Relaxed surfaces of SrGaN (P4/nmm)

Miller indices refer to the conventional cell with roughly a = 3.8 Å, c = 7.8 Å. A slab's termination, or an adsorbate's site, needn't be the most stable one. Unless it was free, the lattice is the bulk crystal's, which may come from another functional.

A (110) slab (6 Ga, 6 N and 6 Sr atoms), relaxed in r2SCAN:
18
Lattice="5.3805 0 0 0 7.7439 0 0 0 20.7805" pbc="T T F"
Sr 0 1.2 7.692
Sr 2.69 6.544 7.692
N 2.69 1.374 7.784
Ga 2.69 3.202 7.756
Ga 0 4.542 7.756
N 0 6.37 7.784
Sr 2.69 1.191 10.39
N 0 1.395 10.39
Ga 0 3.236 10.39
Ga 2.69 4.508 10.39
N 2.69 6.349 10.39
Sr 0 6.553 10.39
N 2.69 1.374 12.996
Ga 2.69 3.202 13.025
Ga 0 4.542 13.025
N 0 6.37 12.996
Sr 0 1.2 13.089
Sr 2.69 6.544 13.089

A (110) slab with H added as an adsorbate (6 Ga, 1 H, 6 N and 6 Sr atoms), relaxed in r2SCAN with the first 12 atoms held:
19
Lattice="5.3805 0 0 0 7.7439 0 0 0 20.7805" pbc="T T F"
Sr 0 1.2 6.442
Sr 2.69 6.544 6.442
N 2.69 1.374 6.534
Ga 2.69 3.202 6.506
Ga 0 4.542 6.506
N 0 6.37 6.534
Sr 2.69 1.191 9.14
N 0 1.395 9.14
Ga 0 3.236 9.14
Ga 2.69 4.508 9.14
N 2.69 6.349 9.14
Sr 0 6.553 9.14
Ga 0 4.32 11.68
Sr 0 1.238 11.776
N 2.69 1.278 11.775
N 0 6.288 11.808
Sr 2.69 6.478 11.768
Ga 2.69 3.127 11.923
H 0 6.361 12.837
